Relaxed structures from a DFT study of interstitial H near the interface of amorphous HfO2 on amorphous InGaZnO4

They can include metastable forms and reference structures, such as a clean host or a free molecule. Learned potentials proposed many of the starting structures, and made any amorphous part.

A periodic cell (Ga20HHf40In20O160Zn20, charge +1), relaxed in r2SCAN:
261
Lattice="11 0 0 0 11 0 0 0 26.3517" pbc="T T T"
O 7.881 1.041 0.06
O 6.057 8.396 0.105
In 1.726 9.313 0.239
O 4.386 5.704 0.436
O 5.183 0.088 0.466
Ga 0.877 4.341 0.713
O 3.442 8.266 0.668
In 9.538 2.164 0.89
O 10.381 5.596 0.88
Zn 5.235 2.026 0.995
O 0.212 7.963 1.123
O 7.63 9.78 1.535
Zn 6.98 7.501 1.594
O 7.183 5.431 1.685
In 4.845 9.569 1.821
In 1.886 1.047 1.903
In 9.698 9.561 1.859
O 0.746 10.298 1.852
O 0.753 2.845 1.979
O 1.844 5.368 1.99
Zn 7.268 0.601 2.066
O 3.66 2.163 2.195
Ga 8.999 5.517 2.227
In 3.64 6.604 2.197
O 8.787 7.459 2.305
O 6.617 2.427 2.36
Ga 0.657 6.776 2.479
O 9.254 0.869 2.647
O 9.226 3.67 2.634
O 5.359 7.75 2.783
O 3.206 10.455 2.83
Zn 2.954 3.782 2.901
Zn 6.184 4.218 2.887
O 1.993 7.832 3.135
O 5.848 10.864 3.4
O 4.509 4.897 3.474
O 10.46 5.938 3.642
Ga 1.625 9.623 3.573
Zn 4.238 0.95 3.707
Zn 8.145 2.462 3.837
In 0.103 3.852 3.779
O 10.325 9.3 3.929
O 1.222 0.634 4.09
O 7.66 5.995 4.53
In 9.117 7.611 4.515
In 10.189 0.388 4.583
O 1.991 4.001 4.589
In 5.785 7.183 4.748
Ga 6.834 10.383 4.847
O 6.78 3.271 5.037
O 3.672 6.834 4.973
O 7.282 8.654 5.001
O 8.169 0.68 5.229
O 10.183 2.656 5.186
O 3.741 1.746 5.388
O 2.068 9.454 5.438
In 3.641 4.817 5.553
Ga 7.262 4.817 5.887
In 2.021 0.643 6.075
Zn 5.432 2.176 6.054
Ga 2.998 8.033 6.139
O 5.973 0.102 6.335
O 5.636 5.603 6.333
O 9.913 7.541 6.475
O 10.961 10.761 6.492
O 4.75 8.493 6.734
Zn 0.381 8.825 6.754
Ga 10.615 3.093 6.923
Ga 7.729 0.994 7.073
O 0.063 4.795 7.441
O 8.336 4.912 7.39
O 1.813 7.484 7.423
Ga 4.87 10.165 7.48
O 0.981 1.954 7.585
O 3.252 4.527 7.58
Ga 9.748 6.128 7.589
O 6.458 2.264 7.705
Zn 5.576 6.989 7.715
O 3.138 10.768 7.714
O 9.183 2.191 7.753
Zn 1.725 5.658 8.088
O 8.447 10.623 8.081
In 10.389 0.425 8.419
O 7.218 7.284 8.68
In 7.802 3.484 8.914
O 0.579 9.581 8.857
Zn 2.017 2.383 9.093
O 5.741 10.426 9.061
Ga 4.213 4.575 9.23
Ga 2.365 10.026 9.245
O 4.521 6.478 9.253
O 10.249 6.703 9.335
In 7.566 9.204 9.261
Zn 5.511 1.42 9.41
O 3.933 2.712 9.493
O 6.096 4.496 9.989
O 3.628 8.935 9.993
O 2.405 5.434 10.102
Ga 10.894 8.355 10.077
O 2.144 0.493 10.297
O 7.169 1.984 10.282
O 10.061 0.977 10.39
In 6.338 6.604 10.538
Ga 3.158 7.171 10.526
O 9.015 3.983 10.592
O 9.275 9.068 10.628
Ga 9.628 5.707 10.779
O 1.367 2.81 10.911
O 1.39 7.908 11.075
O 6.474 8.783 11.087
Ga 4.92 9.884 11.065
In 8.286 0.641 11.342
O 5.033 0.716 11.288
Zn 0.6 0.574 11.477
In 3.363 1.9 11.455
Ga 1.71 4.466 11.628
O 8.18 6.447 11.621
Zn 6.793 3.349 11.695
O 0 5.232 11.909
O 4.553 6.766 11.884
O 3.482 3.944 12.144
In 9.897 3.219 12.426
In 8.559 8.446 12.564
O 0.352 9.973 12.573
O 4.225 9.447 12.749
O 7.986 2.159 12.881
Ga 4.476 5.237 12.879
Ga 1.075 8.323 12.961
O 8.019 10.498 13.006
O 10.905 1.546 13.138
O 6.19 4.512 13.128
O 10.391 7.51 13.369
Zn 5.495 8.205 13.395
O 3.03 1.236 13.495
O 2.014 6.687 13.456
O 1.162 3.927 13.603
Zn 7.757 5.777 13.707
O 7.189 7.605 13.843
H 3.851 1.599 13.882
O 9.388 4.589 13.971
Zn 10.338 10.717 13.96
Hf 0.201 5.737 14.136
Zn 3.455 10.111 14.316
Hf 1.377 2.174 14.531
Hf 7.415 0.94 14.598
O 4.279 5.525 14.716
O 1.847 8.845 14.756
O 5.554 2.221 14.989
Hf 2.98 7.109 15.285
O 4.661 8.288 15.262
O 8.987 10.877 15.337
Hf 5.662 4.209 15.385
O 0.678 0.333 15.513
O 8.374 2.337 15.722
O 7.332 5.182 15.665
O 6.094 10.831 15.726
O 1.631 5.647 15.833
O 2.85 2.638 15.878
O 0.02 2.8 15.89
O 10.178 6.005 15.917
O 3.349 10.756 16.102
Hf 9.175 4.254 16.189
Hf 9.97 1.143 16.575
Hf 4.537 1.274 16.575
Hf 1.286 9.73 16.736
Hf 5.837 9.021 16.764
O 7.514 8.034 16.919
O 2.388 7.849 17.142
O 10.793 8.249 17.13
O 5.356 4.192 17.303
Hf 1.791 3.365 17.536
Hf 0.587 6.404 17.459
O 10.893 4.319 17.65
O 5.075 7.379 17.848
O 10.485 10.599 17.8
O 5.875 1.453 18.048
O 8.303 4.607 17.951
Hf 6.761 6.099 18.134
Hf 9.033 8.74 18.144
O 9.325 1.968 18.297
O 3.479 2.26 18.287
O 2.237 10.251 18.36
O 5.11 9.897 18.509
O 7.964 10.396 18.544
O 2.121 5.153 18.568
O 1.027 1.974 18.664
Hf 3.539 8.484 19.009
Hf 5.235 3.202 19.172
O 8.108 7.173 19.2
Hf 9.831 3.761 19.306
O 10.579 6.123 19.314
Hf 9.678 0.401 19.649
Hf 2.563 0.823 19.702
O 5.836 5.271 19.661
O 1.656 7.766 19.689
Hf 6.319 0.229 19.761
O 9.978 8.962 19.963
O 6.856 2.489 20.178
O 4.57 1.256 20.377
Hf 1.379 5.77 20.392
O 8.627 4.759 20.526
O 0.526 0.159 20.612
O 4.268 7.571 20.636
O 3.012 9.911 20.609
O 0.424 4.028 20.715
O 9.7 2.186 20.76
O 4.168 3.817 20.791
O 8.115 0.151 20.919
Hf 9.252 6.659 20.921
Hf 0.787 9.115 21.048
O 2.275 1.99 21.385
O 5.991 9.903 21.44
Hf 4.67 5.707 21.588
Hf 7.544 3.53 21.752
O 0.154 7.013 21.751
Hf 0.385 2.231 21.879
O 7.915 7.812 21.859
O 2.549 5.926 21.994
Hf 4.13 2.323 22.328
O 6.513 5.198 22.266
Hf 4.185 9.213 22.257
Hf 7.908 9.762 22.398
O 2.082 8.678 22.598
O 10.081 9.542 22.565
O 4.033 0.211 22.838
O 6.162 2.414 22.881
O 8.952 5.612 22.852
O 5.087 7.372 23.082
O 4.152 4.28 23.21
O 8.717 2.878 23.269
O 0.612 0.806 23.449
O 0.411 3.393 23.518
Hf 1.532 6.957 23.465
Hf 7.247 6.71 23.559
O 8.516 0.099 24.012
O 7.254 8.747 24.113
O 3.265 2.108 24.295
Hf 9.692 4.41 24.355
Hf 10.401 10.41 24.375
O 3.963 9.253 24.505
O 6.121 0.294 24.566
Hf 7.309 1.982 24.587
O 0.092 6.013 24.598
O 2.953 6.331 24.707
Hf 4.123 0.228 24.87
O 5.892 5.825 24.88
O 0.614 8.618 24.884
Hf 1.204 2.055 25.002
Hf 4.005 4.34 25.178
O 8.489 6.335 25.253
Hf 4.585 7.41 25.317
O 8.242 3.593 25.624
O 5.573 3.056 25.725
Hf 7.272 10.013 25.789
O 10.792 0.8 25.917
O 10.749 3.337 25.921
Hf 10.153 7.266 25.869
O 9.301 9.242 25.905
O 2.264 3.681 26.009
O 2.379 0.377 26.111
Zn 6.855 4.822 26.241

A periodic cell (Ga20HHf40In20O160Zn20, charge +1), relaxed in r2SCAN:
261
Lattice="11 0 0 0 11 0 0 0 26.3517" pbc="T T T"
O 7.876 1.041 0.06
O 6.055 8.401 0.104
In 1.724 9.32 0.233
O 4.392 5.7 0.428
O 5.184 0.089 0.472
Ga 0.886 4.338 0.717
O 3.439 8.268 0.661
In 9.532 2.166 0.874
O 10.398 5.606 0.892
Zn 5.228 2.028 0.983
O 0.213 7.968 1.125
O 7.632 9.778 1.538
Zn 6.98 7.494 1.579
O 7.186 5.427 1.678
In 4.846 9.564 1.817
In 1.887 1.047 1.897
In 9.698 9.55 1.855
O 0.743 10.299 1.857
O 0.763 2.846 1.988
O 1.852 5.362 2
Zn 7.255 0.592 2.07
O 3.661 2.165 2.203
Ga 9.002 5.517 2.225
In 3.637 6.605 2.171
O 8.78 7.455 2.315
O 6.605 2.423 2.354
Ga 0.657 6.771 2.477
O 9.236 3.675 2.626
O 9.237 0.893 2.662
O 5.356 7.741 2.775
O 3.204 10.447 2.828
Zn 2.963 3.786 2.914
Zn 6.176 4.218 2.867
O 1.996 7.823 3.143
O 5.849 10.851 3.43
O 4.519 4.914 3.491
O 10.465 5.937 3.65
Ga 1.627 9.616 3.576
Zn 4.234 0.938 3.7
Zn 8.15 2.456 3.799
In 0.108 3.852 3.784
O 10.314 9.297 3.93
O 1.22 0.618 4.097
O 7.668 5.971 4.532
In 9.11 7.605 4.518
In 10.182 0.382 4.582
O 1.999 3.994 4.606
In 5.789 7.13 4.721
Ga 6.812 10.355 4.887
O 6.808 3.253 5.022
O 3.687 6.839 5.026
O 7.258 8.623 5.026
O 8.161 0.646 5.245
O 10.199 2.643 5.193
O 3.751 1.717 5.394
O 2.057 9.442 5.454
In 3.638 4.814 5.581
Ga 7.276 4.794 5.892
Zn 5.452 2.17 5.999
In 2.011 0.635 6.077
Ga 3.004 8.041 6.181
O 5.644 5.571 6.337
O 5.983 0.082 6.407
O 9.909 7.536 6.478
O 10.934 10.752 6.502
Zn 0.38 8.815 6.746
O 4.732 8.509 6.822
Ga 10.638 3.076 6.928
Ga 7.747 1.009 7.065
O 0.078 4.782 7.434
O 8.347 4.902 7.397
O 1.804 7.46 7.438
Ga 4.843 10.182 7.545
O 0.996 1.935 7.6
O 3.265 4.463 7.614
Ga 9.765 6.115 7.584
O 6.482 2.311 7.66
Zn 5.571 6.963 7.71
O 3.108 10.779 7.729
O 9.195 2.185 7.763
Zn 1.739 5.628 8.098
O 8.404 10.654 8.138
In 10.386 0.413 8.435
O 7.209 7.278 8.674
In 7.822 3.482 8.93
O 0.573 9.572 8.859
Zn 2.033 2.31 9.127
O 5.622 10.543 9.192
Zn 5.521 1.522 9.268
Ga 4.209 4.552 9.27
O 4.522 6.452 9.256
O 10.248 6.684 9.334
In 7.595 9.18 9.267
Ga 2.343 10.02 9.258
O 3.962 2.654 9.581
O 6.097 4.48 9.989
O 3.615 8.903 9.964
O 2.402 5.41 10.097
Ga 10.898 8.335 10.075
O 2.209 0.476 10.335
O 7.113 1.957 10.281
O 10.099 0.963 10.404
In 6.338 6.588 10.548
Ga 3.151 7.141 10.525
O 8.991 3.972 10.618
O 9.282 9.049 10.617
Ga 9.618 5.699 10.785
O 1.368 2.802 10.905
O 6.485 8.765 11.036
Ga 4.934 9.809 10.987
O 1.398 7.902 11.068
In 8.318 0.668 11.352
Zn 0.646 0.593 11.543
O 5.124 0.696 11.643
In 3.339 1.922 11.564
Ga 1.699 4.456 11.636
O 8.181 6.459 11.619
Zn 6.796 3.364 11.706
O 10.993 5.229 11.902
O 4.545 6.788 11.875
O 3.501 3.975 12.118
In 9.893 3.23 12.467
O 0.279 9.934 12.543
H 5.019 0.389 12.561
In 8.608 8.468 12.579
O 4.309 9.52 12.74
O 7.968 2.177 12.875
Ga 4.477 5.267 12.888
Ga 1.061 8.311 12.956
O 7.982 10.508 12.994
O 6.195 4.551 13.122
O 10.838 1.548 13.169
O 2.726 1.038 13.336
O 2.021 6.682 13.437
O 10.397 7.485 13.374
Zn 5.531 8.284 13.463
O 1.182 3.913 13.567
Zn 7.767 5.801 13.717
O 7.221 7.635 13.834
O 9.397 4.607 13.984
Zn 10.375 10.723 13.984
Hf 0.226 5.721 14.14
Zn 3.263 10.288 14.169
Hf 1.474 2.131 14.47
Hf 7.461 0.96 14.621
O 4.269 5.522 14.716
O 1.865 8.861 14.709
O 5.681 2.251 15.033
Hf 2.996 7.129 15.265
O 4.701 8.239 15.274
Hf 5.675 4.227 15.393
O 9.027 10.887 15.352
O 0.719 0.321 15.507
O 8.463 2.353 15.715
O 7.348 5.195 15.661
O 6.127 10.827 15.702
O 2.917 2.643 15.834
O 1.647 5.652 15.82
O 0.126 2.798 15.912
O 10.198 6.018 15.914
O 3.386 10.732 16.061
Hf 9.192 4.27 16.2
Hf 4.549 1.271 16.512
Hf 10.038 1.169 16.575
Hf 1.309 9.729 16.728
Hf 5.838 9.037 16.755
O 7.516 8.053 16.913
O 2.402 7.856 17.119
O 10.81 8.256 17.125
O 5.386 4.252 17.319
Hf 1.784 3.356 17.477
Hf 0.603 6.408 17.451
O 10.89 4.331 17.645
O 10.504 10.603 17.805
O 5.082 7.391 17.867
O 5.865 1.456 18.025
O 8.306 4.615 17.956
Hf 6.75 6.105 18.141
Hf 9.042 8.748 18.131
O 9.344 1.979 18.293
O 3.482 2.271 18.253
O 2.263 10.255 18.345
O 2.119 5.145 18.546
O 5.122 9.902 18.514
O 7.977 10.405 18.546
O 1.038 1.966 18.628
Hf 3.556 8.488 19.005
Hf 5.227 3.203 19.148
O 8.12 7.181 19.189
Hf 9.835 3.778 19.305
O 10.591 6.12 19.313
Hf 9.677 0.414 19.637
Hf 6.32 0.238 19.742
Hf 2.569 0.836 19.674
O 5.843 5.284 19.682
O 1.67 7.764 19.671
O 9.987 8.936 19.962
O 6.853 2.491 20.155
O 4.568 1.262 20.361
Hf 1.392 5.761 20.374
O 8.639 4.774 20.539
O 0.523 0.164 20.601
O 4.275 7.583 20.641
O 3.007 9.915 20.603
O 0.437 4.023 20.71
O 9.697 2.197 20.757
O 4.172 3.82 20.78
O 8.117 0.16 20.915
Hf 9.264 6.686 20.909
Hf 0.802 9.117 21.03
O 2.277 1.989 21.371
O 5.99 9.915 21.436
Hf 4.683 5.709 21.581
Hf 7.538 3.527 21.73
O 0.171 7.017 21.741
O 7.907 7.821 21.849
Hf 0.388 2.227 21.867
O 2.559 5.926 21.982
Hf 4.188 9.218 22.246
Hf 4.13 2.324 22.313
O 6.524 5.195 22.273
Hf 7.904 9.77 22.389
O 2.086 8.681 22.594
O 10.077 9.546 22.562
O 4.032 0.216 22.832
O 6.164 2.406 22.868
O 8.971 5.646 22.861
O 5.094 7.378 23.081
O 4.159 4.279 23.201
O 8.711 2.894 23.257
O 0.615 0.806 23.447
Hf 1.539 6.956 23.447
O 0.409 3.39 23.512
Hf 7.26 6.715 23.553
O 8.517 0.11 24.01
O 7.264 8.751 24.114
O 3.263 2.113 24.289
Hf 9.698 4.414 24.341
Hf 10.402 10.412 24.365
O 3.965 9.258 24.501
O 6.121 0.294 24.567
Hf 7.311 1.983 24.575
O 0.104 6.014 24.598
O 2.96 6.329 24.698
Hf 4.124 0.232 24.861
O 5.901 5.831 24.875
O 0.616 8.623 24.881
Hf 1.204 2.061 24.996
Hf 4.007 4.339 25.167
O 8.495 6.335 25.266
Hf 4.589 7.412 25.299
O 8.252 3.586 25.621
O 5.577 3.057 25.716
Hf 7.276 10.016 25.786
O 10.793 0.807 25.916
O 10.755 3.347 25.921
Hf 10.163 7.266 25.863
O 9.305 9.245 25.908
O 2.271 3.68 26.011
O 2.381 0.381 26.112
Zn 6.868 4.824 26.227

A periodic cell (Ga20HHf40In20O160Zn20, net moment 1 μB), relaxed in r2SCAN:
261
Lattice="11 0 0 0 11 0 0 0 26.3517" pbc="T T T"
O 7.879 1.042 0.049
O 6.059 8.393 0.096
In 1.728 9.311 0.234
O 4.388 5.698 0.419
O 5.181 0.083 0.461
Ga 0.875 4.335 0.714
O 3.444 8.261 0.655
In 9.534 2.163 0.883
O 10.379 5.592 0.873
Zn 5.232 2.025 0.989
O 0.221 7.954 1.119
O 7.624 9.782 1.529
Zn 6.978 7.491 1.585
O 7.182 5.424 1.686
In 4.847 9.564 1.817
O 0.742 10.293 1.842
In 1.879 1.043 1.901
In 9.695 9.556 1.854
O 0.748 2.84 1.976
O 1.847 5.361 1.986
Zn 7.261 0.594 2.077
O 3.656 2.16 2.192
Ga 9 5.516 2.224
In 3.645 6.595 2.18
O 6.619 2.422 2.34
O 8.786 7.461 2.295
Ga 0.665 6.772 2.481
O 9.251 0.867 2.645
O 9.232 3.668 2.626
O 5.358 7.745 2.775
O 3.2 10.443 2.818
Zn 2.967 3.779 2.918
Zn 6.196 4.21 2.914
O 2.004 7.824 3.136
O 5.843 10.852 3.421
O 4.513 4.914 3.472
O 10.461 5.937 3.636
Ga 1.621 9.614 3.578
Zn 4.224 0.932 3.7
Zn 8.159 2.452 3.819
In 0.106 3.849 3.784
O 10.329 9.293 3.922
O 1.219 0.615 4.086
O 7.668 5.988 4.52
In 9.115 7.61 4.516
In 10.183 0.378 4.586
O 1.996 4.001 4.598
In 5.787 7.16 4.738
Ga 6.808 10.372 4.885
O 6.785 3.289 4.987
O 3.683 6.838 5.019
O 7.272 8.644 5.01
O 8.152 0.678 5.223
O 10.191 2.64 5.189
O 3.741 1.72 5.384
O 2.058 9.442 5.45
In 3.647 4.81 5.581
Ga 7.277 4.812 5.886
Zn 5.437 2.196 5.998
In 2.008 0.639 6.079
Ga 3.006 8.04 6.18
O 5.65 5.593 6.337
O 5.981 0.095 6.402
O 9.916 7.543 6.473
O 10.936 10.758 6.503
O 4.743 8.514 6.804
Zn 0.383 8.822 6.76
Ga 10.636 3.081 6.928
Ga 7.749 1.023 7.059
O 0.084 4.79 7.418
O 8.35 4.912 7.388
O 1.813 7.469 7.448
Ga 4.848 10.185 7.543
O 0.993 1.941 7.603
O 6.481 2.33 7.643
O 3.268 4.469 7.618
Ga 9.77 6.121 7.581
Zn 5.58 6.976 7.72
O 3.111 10.778 7.728
O 9.192 2.197 7.765
Zn 1.742 5.632 8.095
O 8.411 10.654 8.11
In 10.383 0.424 8.446
O 7.219 7.289 8.685
In 7.816 3.5 8.929
O 0.575 9.578 8.865
Zn 2.031 2.315 9.132
Zn 5.514 1.531 9.241
O 5.62 10.55 9.196
Ga 4.207 4.56 9.275
O 4.524 6.464 9.263
O 10.264 6.678 9.334
In 7.607 9.196 9.279
Ga 2.349 10.023 9.258
O 3.958 2.656 9.584
O 6.09 4.489 10.006
O 3.619 8.908 9.971
O 2.41 5.407 10.107
Ga 10.909 8.33 10.076
O 2.214 0.473 10.345
O 7.093 1.973 10.275
O 10.079 0.972 10.422
Ga 3.156 7.145 10.53
O 9.005 3.972 10.611
In 6.346 6.594 10.551
O 9.294 9.035 10.633
Ga 9.63 5.698 10.785
O 1.366 2.793 10.919
Ga 4.939 9.816 10.989
O 1.405 7.899 11.08
O 6.49 8.769 11.057
In 8.269 0.641 11.333
Zn 0.636 0.596 11.539
In 3.351 1.911 11.564
Ga 1.705 4.448 11.639
O 8.19 6.446 11.632
O 5.149 0.695 11.674
Zn 6.764 3.35 11.708
O 0 5.225 11.912
O 4.551 6.79 11.891
O 3.509 3.966 12.124
In 9.872 3.208 12.446
H 5.015 0.375 12.585
In 8.611 8.456 12.586
O 0.307 9.947 12.564
O 4.304 9.517 12.744
O 7.949 2.161 12.874
Ga 4.478 5.262 12.891
Ga 1.065 8.313 12.963
O 8.04 10.505 13.028
O 6.194 4.54 13.139
O 10.838 1.555 13.189
O 2.742 1.041 13.348
O 10.406 7.484 13.388
Zn 5.524 8.263 13.444
O 2.025 6.684 13.452
O 1.206 3.918 13.578
Zn 7.773 5.791 13.705
O 7.217 7.625 13.84
O 9.404 4.591 13.984
Zn 10.338 10.727 13.967
Hf 0.231 5.711 14.136
Zn 3.259 10.285 14.17
Hf 1.476 2.131 14.462
Hf 7.471 0.959 14.626
O 4.268 5.514 14.723
O 1.868 8.857 14.727
O 5.689 2.248 15.043
Hf 2.998 7.121 15.272
O 4.702 8.23 15.271
Hf 5.681 4.225 15.389
O 9.029 10.886 15.382
O 0.723 0.32 15.517
O 8.477 2.354 15.716
O 7.353 5.196 15.663
O 6.129 10.826 15.704
O 2.923 2.636 15.839
O 1.652 5.641 15.832
O 0.141 2.801 15.92
O 10.203 6.016 15.912
O 3.397 10.722 16.066
Hf 9.195 4.27 16.194
Hf 4.549 1.269 16.511
Hf 10.052 1.17 16.581
Hf 5.832 9.037 16.746
Hf 1.308 9.726 16.723
O 7.513 8.057 16.913
O 2.401 7.85 17.128
O 10.808 8.256 17.125
O 5.393 4.255 17.321
Hf 0.602 6.407 17.449
Hf 1.784 3.357 17.47
O 10.889 4.331 17.649
O 10.502 10.6 17.815
O 5.08 7.389 17.867
O 5.864 1.456 18.027
O 8.307 4.613 17.955
Hf 6.747 6.103 18.136
Hf 9.04 8.751 18.128
O 9.343 1.977 18.297
O 3.482 2.275 18.258
O 2.264 10.254 18.344
O 5.122 9.9 18.513
O 1.038 1.961 18.619
O 2.118 5.145 18.55
O 7.975 10.405 18.552
Hf 3.553 8.489 19.002
Hf 5.227 3.205 19.147
O 8.118 7.18 19.184
Hf 9.83 3.777 19.303
O 10.589 6.123 19.312
Hf 9.672 0.414 19.639
Hf 6.317 0.237 19.742
Hf 2.566 0.837 19.671
O 5.84 5.288 19.681
O 1.667 7.766 19.676
O 9.982 8.933 19.963
O 6.853 2.495 20.155
O 4.567 1.261 20.361
Hf 1.389 5.762 20.373
O 8.634 4.774 20.533
O 0.52 0.164 20.599
O 4.272 7.582 20.64
O 3.005 9.917 20.603
O 0.433 4.023 20.707
O 9.694 2.198 20.761
O 4.171 3.82 20.779
O 8.112 0.163 20.919
Hf 9.261 6.685 20.906
Hf 0.797 9.117 21.031
O 2.274 1.99 21.367
O 5.988 9.912 21.434
Hf 4.68 5.71 21.58
Hf 7.541 3.527 21.733
O 0.166 7.016 21.742
O 7.907 7.819 21.848
Hf 0.386 2.23 21.869
O 2.555 5.927 21.98
Hf 4.186 9.217 22.245
Hf 4.129 2.323 22.312
O 6.52 5.193 22.27
Hf 7.904 9.768 22.389
O 2.083 8.681 22.592
O 10.078 9.544 22.558
O 4.03 0.215 22.829
O 6.162 2.408 22.864
O 8.966 5.636 22.853
O 5.092 7.375 23.077
O 4.155 4.279 23.199
O 8.71 2.89 23.261
O 0.612 0.805 23.441
Hf 1.533 6.957 23.449
O 0.407 3.391 23.509
Hf 7.257 6.713 23.552
O 8.516 0.104 24.005
O 7.26 8.75 24.108
O 3.261 2.111 24.284
Hf 9.689 4.417 24.348
Hf 10.4 10.409 24.367
O 3.967 9.255 24.495
O 6.119 0.296 24.559
Hf 7.306 1.986 24.578
O 0.099 6.014 24.594
O 2.957 6.329 24.691
Hf 4.122 0.231 24.86
O 5.901 5.827 24.872
O 0.614 8.62 24.878
Hf 1.2 2.055 24.995
Hf 4 4.337 25.166
O 8.494 6.336 25.253
Hf 4.589 7.408 25.302
O 8.237 3.596 25.616
O 5.569 3.052 25.713
Hf 7.271 10.016 25.784
O 10.79 0.801 25.908
O 10.746 3.337 25.913
Hf 10.159 7.264 25.866
O 9.302 9.243 25.903
O 2.26 3.681 26.001
O 2.378 0.379 26.101
Zn 6.846 4.819 26.243
